Relaxed crystal structures

BaOs2O6 (P-31m), relaxed in r2SCAN:
{"group": "P-31m", "cell": {"a": 5.313, "c": 5.616}, "sites": [["Ba", "1a", 0, 0, 0], ["Os", "2d", "1/3", "2/3", 0.5], ["O", "6k", 0.3828, 0, 0.3134]]}

Ba2ScOsO6 (Fm-3m), relaxed in PBE:
{"group": "Fm-3m", "cell": {"a": 8.204}, "sites": [["Ba", "8c", 0.25, 0.25, 0.25], ["Sc", "4b", 0.5, 0.5, 0.5], ["Os", "4a", 0, 0, 0], ["O", "24e", 0.2419, 0, 0]]}

Ba2MgReO6 (Fm-3m), relaxed in PBE:
{"group": "Fm-3m", "cell": {"a": 8.145}, "sites": [["Ba", "8c", 0.25, 0.25, 0.25], ["Mg", "4b", 0.5, 0.5, 0.5], ["Re", "4a", 0, 0, 0], ["O", "24e", 0.2383, 0, 0]]}

BaMnO3 (P63/mmc), relaxed in PBE:
{"group": "P6_3/mmc", "cell": {"a": 5.751, "c": 4.82}, "sites": [["Ba", "2d", "1/3", "2/3", 0.75], ["Mn", "2a", 0, 0, 0], ["O", "6h", 0.1487, 0.2974, 0.25]]}

Ba2ScIrO6 (Fm-3m), relaxed in PBE:
{"group": "Fm-3m", "cell": {"a": 8.199}, "sites": [["Ba", "8c", 0.25, 0.25, 0.25], ["Sc", "4b", 0.5, 0.5, 0.5], ["Ir", "4a", 0, 0, 0], ["O", "24e", 0.2426, 0, 0]]}
